Relaxed structures from a DFT study of Mo on Si's site at the Si core of the basal 90° Shockley partial in SiC (P63mc)

They can include metastable forms and reference structures, such as a clean host or a free molecule. Learned potentials proposed many of the starting structures, and made any amorphous part.

The defect in the dipole's cell (C448MoSi447, charge -1, net moment 1 μB), relaxed in r2SCAN:
896
Lattice="19.5527 -20.1928 -1.5565 17.7566 20.1928 1.5522 0 0 12.3107" pbc="T T T"
Si 8.974 -2.387 -0.185
C 8.889 -5.504 -0.063
C 17.578 -17.964 -0.011
Si 19.367 -17.342 -0.007
C 19.455 -15.448 -0.009
Si 15.939 -14.792 -0.008
Si 21.242 -14.824 -0.01
C 15.973 -12.901 -0.009
C 21.284 -12.921 -0.013
Si 14.208 -12.271 -0.01
Si 19.512 -12.287 -0.011
Si 24.853 -12.31 -0.02
C 14.206 -10.397 -0.011
C 19.521 -10.395 -0.011
C 24.865 -10.4 -0.015
Si 12.429 -9.789 -0.013
Si 17.743 -9.763 -0.011
Si 23.085 -9.754 -0.012
Si 28.433 -9.762 -0.017
C 12.412 -7.914 -0.019
C 17.721 -7.871 -0.01
C 23.078 -7.844 -0.01
C 28.442 -7.836 -0.01
Si 8.883 -7.354 -0.035
Si 14.171 -7.282 -0.012
Si 19.491 -7.238 -0.009
Si 24.861 -7.194 -0.01
Si 30.235 -7.209 -0.019
C 14.13 -5.404 -0.009
C 19.438 -5.349 -0.008
C 24.835 -5.283 -0.005
C 30.261 -5.299 -0.024
Si 10.644 -4.887 -0.019
Si 5.408 -4.813 -0.021
Si 15.875 -4.747 -0.006
Si 21.205 -4.703 -0.009
Si 32.077 -4.688 -0.011
Si 26.629 -4.612 0.025
C 10.652 -3.056 -0.009
C 5.49 -2.926 -0.018
C 15.774 -2.856 0.001
C 21.088 -2.809 -0.011
C 32.156 -2.784 -0.013
Si 13.989 -2.254 0.003
Si 3.789 -2.238 0.011
Si 19.27 -2.196 -0.005
Si 24.665 -2.098 0.012
Si 30.354 -2.11 -0.024
C 13.784 -0.366 0.027
C 19.056 -0.312 -0.001
C 36.008 -0.303 -0.002
C 26.574 -2.671 0.078
C 4.054 -0.346 0.072
Si 5.931 0.243 0.123
Si 11.991 0.228 0.071
Mo 27.356 0.38 0.253
Si 9.405 0.204 1.202
C 8.071 -3.028 1.363
Si 25.203 0.506 1.416
C 8.967 2.095 1.413
C 20.231 -17.98 1.535
C 22.119 -15.466 1.53
C 16.808 -15.429 1.529
Si 23.919 -14.851 1.522
Si 18.584 -14.807 1.529
C 13.327 -12.878 1.529
C 18.624 -12.911 1.528
C 23.953 -12.94 1.521
Si 16.857 -12.279 1.528
Si 22.178 -12.295 1.525
C 11.549 -10.408 1.527
C 16.861 -10.395 1.528
C 22.191 -10.395 1.526
C 27.539 -10.412 1.522
Si 9.772 -9.808 1.523
Si 15.085 -9.774 1.528
Si 20.409 -9.76 1.528
Si 25.76 -9.755 1.524
C 9.765 -7.942 1.511
C 15.064 -7.891 1.526
C 20.392 -7.861 1.529
C 25.762 -7.835 1.528
Si 11.529 -7.325 1.526
Si 16.825 -7.255 1.529
Si 22.169 -7.223 1.529
Si 27.548 -7.188 1.532
C 6.256 -5.456 1.516
C 11.509 -5.463 1.529
C 16.773 -5.37 1.532
C 22.121 -5.329 1.53
C 27.556 -5.272 1.545
Si 8.029 -4.877 1.457
Si 13.242 -4.786 1.529
Si 18.529 -4.724 1.531
Si 23.897 -4.67 1.531
Si 29.386 -4.662 1.53
C 2.888 -2.871 1.542
C 13.167 -2.896 1.541
C 18.413 -2.832 1.534
C 23.783 -2.778 1.532
C 29.453 -2.778 1.532
Si 6.372 -2.358 1.526
Si 11.396 -2.311 1.526
Si 16.612 -2.216 1.541
Si 21.948 -2.17 1.53
Si 33.109 -2.172 1.531
C 21.699 -0.29 1.53
C 33.358 -0.279 1.51
Si 19.902 0.329 1.54
Si 35.157 0.337 1.529
Si 29.889 0.412 1.542
C 14.382 2.178 1.55
C 19.725 2.222 1.542
Si 5.181 2.796 1.545
Si 10.752 2.757 1.515
Si 16.155 2.821 1.545
Si 21.473 2.864 1.54
Si 31.853 2.901 1.549
C 5.248 4.696 1.536
C 10.687 4.659 1.53
C 16.067 4.712 1.542
C 21.396 4.751 1.544
C 31.925 4.788 1.545
Si 7.056 5.307 1.508
Si 12.47 5.315 1.539
Si 17.839 5.355 1.542
Si 23.152 5.4 1.55
Si 28.424 5.455 1.548
C 7.077 7.228 1.526
C 12.444 7.225 1.54
C 17.797 7.251 1.542
C 23.119 7.282 1.546
C 28.426 7.324 1.544
Si 10.655 7.853 1.537
Si 16.013 7.87 1.542
Si 21.343 7.886 1.544
Si 26.651 7.913 1.548
C 10.658 9.769 1.541
C 16.007 9.764 1.543
C 21.329 9.765 1.542
C 26.644 9.777 1.538
Si 14.229 10.402 1.543
Si 19.558 10.396 1.543
Si 24.868 10.382 1.539
C 14.251 12.308 1.546
C 19.571 12.287 1.544
C 24.866 12.251 1.535
Si 16.039 12.93 1.546
Si 21.347 12.898 1.542
C 16.095 14.824 1.55
C 21.389 14.781 1.543
Si 17.889 15.45 1.55
Si 27.65 -2.105 1.646
C 11.155 -0.421 1.592
C 1.344 -0.317 1.553
C 16.391 -0.331 1.558
Si 3.15 0.302 1.569
Si 14.571 0.285 1.582
C 3.353 2.194 1.552
C 30.082 2.309 1.561
C 24.91 2.366 1.556
Si 26.66 2.946 1.578
C 26.668 4.834 1.576
C 18.003 17.347 1.557
Si 16.252 17.995 1.555
C 6.744 -0.523 1.759
C 28.175 -0.345 1.96
C 8.277 -0.527 2.472
Si 8.808 -2.358 2.906
Si 8.883 -7.34 3.045
C 8.878 -5.479 3.02
Si 10.618 -4.831 3.049
Si 24.681 -2.115 3.047
C 24.41 -0.236 3.006
C 30.815 -0.233 3.031
Si 22.569 0.359 3.047
Si 7.941 2.718 2.972
C 7.954 4.641 3.026
C 17.576 -17.963 3.069
Si 19.365 -17.341 3.071
C 19.453 -15.447 3.069
Si 15.95 -14.779 3.069
Si 21.24 -14.822 3.067
C 15.978 -12.894 3.068
C 21.282 -12.92 3.065
Si 14.208 -12.276 3.069
Si 19.511 -12.287 3.067
Si 24.855 -12.312 3.058
C 14.207 -10.402 3.067
C 19.521 -10.395 3.067
C 24.866 -10.401 3.063
Si 12.432 -9.794 3.064
Si 17.742 -9.765 3.067
Si 23.084 -9.757 3.066
Si 28.433 -9.761 3.063
C 12.418 -7.925 3.059
C 17.72 -7.872 3.068
C 23.075 -7.848 3.068
C 28.442 -7.835 3.072
Si 14.174 -7.283 3.063
Si 19.49 -7.24 3.068
Si 24.857 -7.201 3.068
Si 30.234 -7.207 3.075
C 14.133 -5.405 3.064
C 19.436 -5.351 3.07
C 24.828 -5.298 3.069
C 30.263 -5.294 3.084
Si 5.409 -4.818 3.065
Si 15.875 -4.745 3.07
Si 21.202 -4.705 3.069
Si 32.083 -4.692 3.075
Si 26.616 -4.629 3.08
C 5.495 -2.94 3.073
C 10.574 -2.936 3.056
C 15.77 -2.852 3.077
C 21.082 -2.814 3.068
C 32.176 -2.797 3.082
C 26.554 -2.716 3.094
Si 3.784 -2.248 3.081
Si 13.98 -2.247 3.085
Si 19.267 -2.198 3.073
Si 30.395 -2.098 3.066
C 13.698 -0.366 3.139
C 3.971 -0.35 3.111
C 19.047 -0.314 3.071
C 36.002 -0.301 3.078
Si 5.764 0.24 3.147
Si 0.502 0.321 3.095
Si 17.249 0.311 3.085
Si 32.557 0.367 3.06
C 6.068 2.13 3.068
C 11.662 2.119 3.086
C 17.07 2.205 3.081
C 22.354 2.247 3.081
C 32.712 2.261 3.081
Si 2.486 2.83 3.094
Si 13.453 2.782 3.089
Si 18.827 2.843 3.078
Si 24.077 2.921 3.094
Si 34.483 2.872 3.079
Si 29.273 3.002 3.097
C 13.377 4.681 3.08
C 18.74 4.731 3.08
C 24.031 4.8 3.099
C 29.301 4.856 3.086
Si 9.758 5.278 3.064
Si 15.158 5.335 3.081
Si 20.502 5.373 3.081
Si 25.786 5.439 3.101
Si 31.069 5.438 3.083
C 9.758 7.206 3.074
C 15.122 7.238 3.081
C 20.462 7.263 3.082
C 25.769 7.311 3.09
Si 7.978 7.862 3.069
Si 13.333 7.86 3.081
Si 18.684 7.878 3.081
Si 23.995 7.901 3.085
Si 29.309 7.918 3.082
C 13.332 9.766 3.082
C 18.672 9.766 3.081
C 23.983 9.771 3.079
Si 11.553 10.418 3.081
Si 16.898 10.399 3.082
Si 22.212 10.39 3.08
C 11.569 12.34 3.084
C 16.918 12.297 3.084
C 22.216 12.271 3.08
Si 18.699 12.918 3.084
Si 23.99 12.868 3.073
Si 13.365 12.952 3.084
C 18.753 14.808 3.087
C 13.41 14.851 3.086
Si 20.538 15.427 3.085
Si 15.219 15.469 3.088
C 15.325 17.367 3.091
Si 18.909 17.979 3.096
Si 11.821 0.219 3.187
C 27.532 2.37 3.155
Si 27.872 0.557 3.529
Si 8.339 0.213 4.294
C 8.057 -3.007 4.496
Si 29.977 0.548 4.505
C 8.795 2.081 4.503
C 20.23 -17.978 4.609
Si 22.035 -17.359 4.612
C 22.119 -15.465 4.604
C 16.806 -15.433 4.608
Si 18.583 -14.809 4.608
Si 23.918 -14.85 4.597
C 13.322 -12.887 4.608
C 18.623 -12.912 4.607
C 23.953 -12.94 4.597
Si 16.856 -12.28 4.608
Si 22.178 -12.295 4.603
C 11.55 -10.408 4.603
C 16.86 -10.396 4.607
C 22.191 -10.396 4.605
C 27.539 -10.414 4.598
Si 9.773 -9.808 4.598
Si 15.084 -9.773 4.605
Si 20.409 -9.76 4.606
Si 25.76 -9.755 4.602
C 9.766 -7.943 4.584
C 15.063 -7.889 4.604
C 20.392 -7.86 4.607
C 25.761 -7.834 4.607
Si 11.528 -7.322 4.589
Si 16.824 -7.255 4.607
Si 22.17 -7.222 4.607
Si 27.545 -7.182 4.612
C 6.257 -5.462 4.597
C 11.507 -5.457 4.582
C 16.772 -5.37 4.609
C 22.124 -5.326 4.608
C 27.536 -5.254 4.625
Si 8.02 -4.868 4.556
Si 13.248 -4.797 4.603
Si 18.527 -4.725 4.609
Si 23.903 -4.668 4.607
Si 29.338 -4.604 4.608
C 2.89 -2.865 4.622
C 13.182 -2.917 4.613
C 18.411 -2.833 4.611
C 23.805 -2.768 4.602
C 29.334 -2.63 4.608
Si 11.415 -2.364 4.626
Si 6.376 -2.299 4.609
Si 16.613 -2.216 4.616
Si 21.951 -2.17 4.603
Si 33.125 -2.172 4.609
C 1.358 -0.317 4.644
C 16.404 -0.331 4.622
C 21.692 -0.291 4.578
C 33.366 -0.28 4.612
Si 14.596 0.287 4.639
Si 19.894 0.328 4.6
Si 35.159 0.338 4.62
Si 25.106 0.384 4.604
C 3.367 2.188 4.636
C 14.397 2.18 4.622
C 19.718 2.221 4.616
C 24.954 2.286 4.634
C 30.147 2.401 4.629
Si 10.683 2.684 4.599
Si 5.201 2.781 4.628
Si 16.162 2.824 4.62
Si 21.464 2.864 4.614
Si 31.893 2.941 4.622
C 10.654 4.618 4.61
C 5.255 4.686 4.616
C 16.071 4.714 4.619
C 21.392 4.752 4.619
C 26.66 4.837 4.649
C 31.943 4.814 4.621
Si 7.063 5.293 4.588
Si 12.453 5.295 4.616
Si 17.841 5.356 4.619
Si 23.142 5.415 4.623
Si 28.423 5.448 4.631
C 7.08 7.22 4.604
C 12.436 7.214 4.617
C 17.799 7.252 4.62
C 23.113 7.292 4.623
C 28.425 7.319 4.624
Si 10.652 7.854 4.614
Si 16.014 7.87 4.619
Si 21.34 7.89 4.621
Si 26.65 7.913 4.625
C 10.658 9.77 4.618
C 16.007 9.765 4.62
C 21.327 9.768 4.62
C 26.643 9.776 4.615
Si 14.23 10.404 4.62
Si 19.557 10.396 4.621
Si 24.868 10.384 4.616
C 14.251 12.311 4.622
C 19.57 12.287 4.622
C 24.867 12.256 4.612
Si 16.039 12.931 4.623
Si 21.346 12.898 4.62
C 16.095 14.825 4.625
C 21.388 14.779 4.622
Si 17.89 15.452 4.627
C 18.003 17.35 4.633
Si 16.25 17.995 4.631
Si 27.37 -2.065 4.672
C 6.593 -0.403 4.689
Si 3.177 0.298 4.668
Si 26.667 2.974 4.671
C 11.024 -0.534 4.836
C 26.867 -0.241 4.84
C 9.482 -0.555 5.513
Si 8.974 -2.387 5.971
C 17.579 -17.965 6.146
Si 19.368 -17.342 6.149
C 19.455 -15.449 6.147
Si 15.937 -14.795 6.146
Si 21.242 -14.824 6.145
C 15.97 -12.903 6.145
C 21.284 -12.922 6.143
Si 14.205 -12.275 6.145
Si 19.512 -12.287 6.144
Si 24.852 -12.311 6.135
C 14.205 -10.4 6.143
C 19.521 -10.395 6.144
C 24.865 -10.401 6.141
Si 12.429 -9.789 6.142
Si 17.743 -9.764 6.145
Si 23.084 -9.756 6.143
Si 28.434 -9.765 6.138
C 12.412 -7.915 6.136
C 17.721 -7.872 6.145
C 23.075 -7.847 6.146
C 28.444 -7.84 6.143
Si 8.883 -7.354 6.12
Si 14.171 -7.281 6.143
Si 19.49 -7.239 6.146
Si 24.858 -7.199 6.146
Si 30.235 -7.208 6.136
C 8.889 -5.503 6.092
C 14.13 -5.404 6.146
C 19.436 -5.35 6.147
C 30.263 -5.293 6.132
Si 10.644 -4.887 6.136
Si 5.408 -4.813 6.134
Si 15.875 -4.747 6.149
Si 21.202 -4.704 6.146
Si 32.081 -4.69 6.143
C 10.652 -3.056 6.146
C 5.49 -2.926 6.137
C 21.082 -2.811 6.144
C 32.167 -2.787 6.14
Si 19.266 -2.196 6.149
Si 30.377 -2.108 6.127
C 19.049 -0.312 6.15
C 24.226 -0.26 6.112
C 30.67 -0.219 6.093
Si 22.484 0.351 6.131
Si 32.504 0.37 6.131
C 11.689 2.121 6.142
Si 7.952 2.722 6.091
C 7.957 4.644 6.125
Si 9.759 5.282 6.144
Si 7.978 7.862 6.146
C 24.828 -5.291 6.152
Si 26.619 -4.624 6.184
C 15.774 -2.856 6.156
C 26.562 -2.696 6.243
Si 13.99 -2.254 6.158
Si 3.789 -2.238 6.167
Si 24.639 -2.115 6.17
C 13.784 -0.366 6.182
C 4.054 -0.346 6.228
C 36.009 -0.303 6.156
Si 11.991 0.228 6.226
Si 0.496 0.323 6.171
Si 17.24 0.311 6.164
C 6.098 2.139 6.184
C 17.065 2.204 6.161
C 22.341 2.248 6.151
C 32.702 2.258 6.159
C 27.509 2.355 6.225
Si 13.466 2.794 6.153
Si 18.824 2.841 6.157
Si 24.063 2.935 6.152
Si 29.264 2.948 6.177
Si 34.481 2.868 6.161
C 13.382 4.687 6.155
C 18.739 4.73 6.158
C 24.024 4.807 6.157
C 29.291 4.823 6.171
Si 15.161 5.338 6.156
Si 20.501 5.373 6.159
Si 25.78 5.444 6.178
Si 31.061 5.425 6.161
C 9.759 7.208 6.151
C 15.124 7.239 6.157
C 20.462 7.263 6.159
C 25.768 7.313 6.166
Si 13.335 7.859 6.155
Si 18.683 7.878 6.159
Si 23.993 7.903 6.161
Si 29.309 7.92 6.16
C 13.334 9.763 6.157
C 18.671 9.766 6.16
C 23.983 9.772 6.156
Si 11.556 10.413 6.158
Si 16.898 10.399 6.16
Si 22.211 10.39 6.158
C 11.575 12.328 6.161
C 16.918 12.298 6.162
C 22.216 12.271 6.158
Si 13.368 12.949 6.163
Si 18.699 12.919 6.161
Si 23.991 12.865 6.153
C 13.418 14.847 6.166
C 18.753 14.809 6.164
Si 20.538 15.43 6.163
Si 15.223 15.467 6.166
C 15.335 17.364 6.17
Si 18.911 17.98 6.176
Si 5.931 0.243 6.279
Si 27.155 0.538 6.539
Si 9.406 0.204 7.357
C 8.071 -3.028 7.518
Si 8.029 -4.877 7.612
Si 25.061 0.538 7.575
C 8.967 2.095 7.568
C 20.231 -17.98 7.691
C 22.119 -15.467 7.686
C 16.806 -15.432 7.684
Si 23.919 -14.852 7.678
Si 18.583 -14.808 7.684
C 13.326 -12.881 7.685
C 18.623 -12.912 7.683
C 23.953 -12.941 7.677
Si 16.856 -12.281 7.683
Si 22.178 -12.295 7.681
C 11.55 -10.408 7.681
C 16.86 -10.396 7.682
C 22.191 -10.396 7.682
C 27.54 -10.413 7.677
Si 9.772 -9.807 7.679
Si 15.085 -9.774 7.682
Si 20.408 -9.761 7.684
Si 25.76 -9.756 7.679
C 9.765 -7.942 7.666
C 15.064 -7.891 7.681
C 20.391 -7.862 7.685
C 25.762 -7.837 7.683
Si 11.53 -7.325 7.681
Si 16.825 -7.255 7.684
Si 22.167 -7.224 7.685
Si 27.551 -7.195 7.686
C 6.256 -5.456 7.671
C 11.509 -5.463 7.684
C 16.773 -5.369 7.687
C 22.117 -5.331 7.686
C 27.561 -5.285 7.694
Si 13.242 -4.786 7.685
Si 18.528 -4.724 7.687
Si 23.892 -4.674 7.689
Si 29.386 -4.662 7.685
C 2.888 -2.871 7.698
C 13.168 -2.895 7.697
C 18.412 -2.831 7.69
C 23.771 -2.782 7.692
C 29.459 -2.767 7.686
Si 6.372 -2.358 7.682
Si 11.396 -2.311 7.681
Si 16.612 -2.215 7.697
Si 21.937 -2.172 7.688
Si 33.115 -2.174 7.686
C 11.155 -0.421 7.747
C 1.343 -0.317 7.709
C 16.392 -0.33 7.714
C 21.674 -0.291 7.682
C 33.356 -0.28 7.67
Si 3.15 0.302 7.725
Si 14.572 0.285 7.738
Si 19.887 0.328 7.693
Si 35.156 0.336 7.688
Si 29.934 0.393 7.677
C 3.352 2.194 7.708
C 14.381 2.178 7.705
C 19.719 2.222 7.695
C 30.083 2.288 7.714
C 24.902 2.395 7.705
Si 5.181 2.796 7.7
Si 10.752 2.756 7.67
Si 16.154 2.821 7.701
Si 21.465 2.866 7.694
Si 31.856 2.894 7.701
C 5.248 4.696 7.691
C 10.688 4.659 7.686
C 16.067 4.712 7.697
C 21.393 4.752 7.698
C 31.921 4.781 7.7
C 26.661 4.852 7.725
Si 7.056 5.307 7.664
Si 12.47 5.315 7.694
Si 17.839 5.355 7.697
Si 23.145 5.407 7.703
Si 28.423 5.458 7.705
C 7.077 7.228 7.681
C 12.444 7.225 7.695
C 17.798 7.251 7.698
C 23.116 7.287 7.7
C 28.425 7.325 7.699
Si 10.655 7.852 7.692
Si 16.013 7.869 7.698
Si 21.341 7.888 7.698
Si 26.649 7.917 7.702
C 10.659 9.768 7.696
C 16.007 9.764 7.699
C 21.327 9.767 7.697
C 26.644 9.779 7.693
Si 14.229 10.402 7.698
Si 19.557 10.396 7.698
Si 24.867 10.383 7.695
C 14.252 12.308 7.701
C 19.571 12.288 7.7
C 24.865 12.252 7.69
Si 16.039 12.93 7.701
Si 21.346 12.899 7.697
C 16.096 14.824 7.704
C 21.389 14.781 7.699
Si 17.89 15.45 7.705
C 18.004 17.347 7.712
Si 16.254 17.995 7.709
Si 27.662 -2.105 7.75
Si 26.655 2.994 7.752
C 6.744 -0.523 7.914
C 28.179 -0.248 7.853
C 8.277 -0.527 8.627
Si 8.808 -2.358 9.061
C 24.36 -0.229 9.15
Si 7.941 2.718 9.127
C 17.572 -17.964 9.225
Si 19.363 -17.341 9.227
C 19.452 -15.448 9.224
Si 15.947 -14.782 9.223
Si 21.24 -14.823 9.222
C 15.978 -12.896 9.223
C 21.282 -12.921 9.22
Si 14.209 -12.274 9.224
Si 19.511 -12.287 9.222
Si 24.855 -12.312 9.213
C 14.208 -10.4 9.221
C 19.52 -10.395 9.223
C 24.866 -10.402 9.219
Si 12.432 -9.794 9.22
Si 17.742 -9.765 9.223
Si 23.084 -9.757 9.221
Si 28.433 -9.763 9.219
C 12.418 -7.925 9.215
C 17.72 -7.872 9.223
C 23.075 -7.848 9.223
C 28.443 -7.838 9.227
Si 8.883 -7.341 9.201
Si 14.174 -7.283 9.219
Si 19.49 -7.239 9.224
Si 24.858 -7.202 9.223
Si 30.236 -7.211 9.228
C 8.878 -5.479 9.175
C 14.133 -5.405 9.22
C 19.435 -5.351 9.226
C 24.829 -5.298 9.222
C 30.266 -5.3 9.234
Si 5.408 -4.818 9.22
Si 10.618 -4.831 9.205
Si 15.875 -4.745 9.226
Si 21.202 -4.704 9.226
Si 32.086 -4.698 9.229
Si 26.622 -4.636 9.216
C 5.495 -2.94 9.229
C 10.575 -2.936 9.211
C 15.77 -2.852 9.233
C 21.081 -2.813 9.228
C 32.182 -2.802 9.234
C 26.571 -2.729 9.205
Si 3.784 -2.248 9.237
Si 13.98 -2.247 9.241
Si 19.267 -2.197 9.231
Si 24.684 -2.109 9.2
Si 30.407 -2.117 9.228
C 19.046 -0.313 9.231
C 35.999 -0.302 9.237
C 30.793 -0.246 9.194
Si 17.249 0.312 9.243
Si 22.54 0.361 9.199
Si 32.546 0.362 9.222
C 6.068 2.13 9.223
C 11.662 2.119 9.241
C 17.069 2.205 9.237
C 22.344 2.251 9.233
C 32.708 2.256 9.236
Si 2.485 2.83 9.25
Si 13.454 2.782 9.245
Si 18.826 2.843 9.235
Si 34.481 2.87 9.235
Si 29.27 2.993 9.249
C 7.954 4.64 9.181
C 13.377 4.68 9.235
C 18.74 4.731 9.236
C 29.299 4.849 9.238
Si 9.759 5.278 9.22
Si 15.158 5.334 9.237
Si 20.502 5.374 9.238
Si 31.067 5.435 9.239
C 9.758 7.206 9.23
C 15.122 7.238 9.237
C 20.462 7.264 9.237
C 25.767 7.318 9.243
Si 7.978 7.861 9.224
Si 13.334 7.859 9.236
Si 18.684 7.878 9.237
Si 23.992 7.904 9.24
Si 29.309 7.92 9.238
C 13.333 9.765 9.237
C 18.672 9.766 9.237
C 23.982 9.772 9.235
Si 11.554 10.417 9.235
Si 16.898 10.399 9.238
Si 22.211 10.391 9.236
C 11.57 12.338 9.238
C 16.918 12.298 9.24
C 22.216 12.272 9.235
Si 18.699 12.918 9.24
Si 23.99 12.868 9.229
Si 13.366 12.95 9.239
C 13.413 14.849 9.24
C 18.753 14.808 9.243
Si 20.538 15.427 9.24
Si 15.221 15.468 9.243
C 15.328 17.366 9.246
C 13.699 -0.365 9.295
C 3.972 -0.35 9.267
Si 5.765 0.24 9.302
Si 11.821 0.219 9.342
Si 0.5 0.321 9.252
C 27.519 2.373 9.289
Si 24.062 2.937 9.253
C 24.025 4.811 9.251
Si 25.78 5.451 9.258
Si 18.909 17.979 9.252
Si 27.838 0.546 9.539
Si 8.339 0.213 10.449
C 9.766 -7.944 10.739
Si 11.528 -7.323 10.745
C 11.507 -5.457 10.737
Si 8.02 -4.868 10.711
C 8.057 -3.007 10.651
C 21.699 -0.289 10.744
C 26.787 -0.326 10.711
Si 25.099 0.403 10.748
Si 29.929 0.536 10.67
C 8.795 2.081 10.658
Si 7.063 5.293 10.743
C 20.229 -17.978 10.764
Si 22.035 -17.36 10.767
C 22.118 -15.465 10.76
C 16.804 -15.433 10.763
Si 18.582 -14.809 10.764
Si 23.918 -14.85 10.752
C 13.329 -12.878 10.763
C 18.623 -12.912 10.762
C 23.953 -12.939 10.752
Si 16.857 -12.28 10.763
Si 22.178 -12.295 10.758
C 11.55 -10.408 10.759
C 16.86 -10.395 10.762
C 22.191 -10.395 10.76
C 27.539 -10.413 10.754
Si 9.773 -9.809 10.754
Si 15.084 -9.772 10.761
Si 20.41 -9.759 10.761
Si 25.76 -9.754 10.758
C 15.063 -7.888 10.76
C 20.394 -7.859 10.762
C 25.761 -7.833 10.762
Si 16.825 -7.254 10.762
Si 22.172 -7.22 10.762
Si 27.546 -7.181 10.766
C 6.257 -5.462 10.753
C 16.772 -5.369 10.764
C 22.128 -5.324 10.763
C 27.538 -5.253 10.774
Si 13.248 -4.798 10.759
Si 18.528 -4.724 10.765
Si 23.909 -4.662 10.761
Si 29.342 -4.614 10.758
C 2.89 -2.865 10.777
C 13.181 -2.917 10.768
C 18.412 -2.832 10.769
C 23.815 -2.763 10.757
C 29.342 -2.652 10.75
Si 11.415 -2.364 10.781
Si 6.376 -2.299 10.764
Si 16.613 -2.216 10.773
Si 21.959 -2.167 10.76
Si 33.12 -2.174 10.77
Si 27.387 -2.083 10.789
C 6.593 -0.403 10.844
C 1.359 -0.317 10.799
C 16.405 -0.33 10.78
C 33.352 -0.281 10.772
Si 3.178 0.297 10.824
Si 14.596 0.287 10.796
Si 19.899 0.328 10.762
Si 35.151 0.337 10.778
C 3.367 2.188 10.791
C 14.397 2.18 10.778
C 19.719 2.221 10.773
C 24.941 2.3 10.773
C 30.137 2.386 10.777
Si 10.683 2.684 10.754
Si 5.201 2.781 10.784
Si 16.162 2.824 10.776
Si 21.464 2.865 10.774
Si 31.884 2.933 10.776
Si 26.659 2.981 10.824
C 10.655 4.618 10.765
C 5.255 4.686 10.771
C 16.072 4.714 10.775
C 21.393 4.753 10.776
C 26.662 4.847 10.791
C 31.94 4.809 10.776
Si 12.453 5.295 10.771
Si 17.842 5.356 10.775
Si 23.144 5.414 10.784
Si 28.426 5.451 10.787
C 7.08 7.22 10.759
C 12.436 7.214 10.773
C 17.799 7.252 10.776
C 23.115 7.291 10.78
C 28.427 7.322 10.778
Si 10.653 7.853 10.769
Si 16.015 7.87 10.775
Si 21.341 7.889 10.777
Si 26.651 7.913 10.782
C 10.658 9.769 10.773
C 16.007 9.765 10.776
C 21.327 9.768 10.775
C 26.643 9.776 10.771
Si 14.23 10.404 10.776
Si 19.557 10.396 10.776
Si 24.868 10.384 10.772
C 14.251 12.31 10.778
C 19.57 12.287 10.778
C 24.867 12.256 10.767
Si 16.039 12.931 10.779
Si 21.346 12.898 10.776
C 16.095 14.825 10.781
C 21.388 14.779 10.777
Si 17.89 15.452 10.782
C 18.002 17.35 10.789
Si 16.249 17.995 10.788
C 11.024 -0.534 10.992
C 9.482 -0.555 11.668
Si 7.952 2.722 12.246
C 24.267 -0.25 12.273
C 30.634 -0.222 12.26
Si 0.496 0.323 12.325
Si 17.244 0.311 12.322
Si 22.516 0.358 12.294
Si 32.484 0.372 12.294
C 6.098 2.139 12.339
C 11.688 2.12 12.297
C 17.068 2.204 12.318
C 22.345 2.25 12.308
C 32.695 2.259 12.316
Si 13.466 2.794 12.308
Si 18.827 2.84 12.315
Si 24.076 2.922 12.315
Si 34.475 2.868 12.317
Si 29.27 2.973 12.325
C 7.957 4.644 12.281
C 13.382 4.687 12.311
C 18.741 4.729 12.315
C 24.031 4.799 12.315
C 29.309 4.848 12.323
Si 9.759 5.282 12.299
Si 15.161 5.338 12.312
Si 20.503 5.372 12.316
Si 25.789 5.432 12.338
Si 31.069 5.437 12.317
C 9.759 7.208 12.307
C 15.124 7.239 12.313
C 20.463 7.263 12.316
C 25.771 7.307 12.323
Si 7.978 7.862 12.301
Si 13.335 7.858 12.311
Si 18.684 7.878 12.315
Si 23.996 7.9 12.318
Si 29.311 7.92 12.316
C 13.334 9.763 12.313
C 18.672 9.765 12.315
C 23.984 9.77 12.312
Si 11.556 10.412 12.313
Si 16.898 10.399 12.315
Si 22.212 10.389 12.314
C 11.575 12.326 12.316
C 16.918 12.298 12.317
C 22.217 12.27 12.313
Si 13.368 12.948 12.319
Si 18.699 12.919 12.317
Si 23.991 12.865 12.308
C 13.417 14.847 12.322
C 18.753 14.809 12.32
Si 20.538 15.43 12.319
Si 15.222 15.467 12.322
C 15.331 17.365 12.327
Si 18.911 17.98 12.332
C 27.527 2.434 12.351
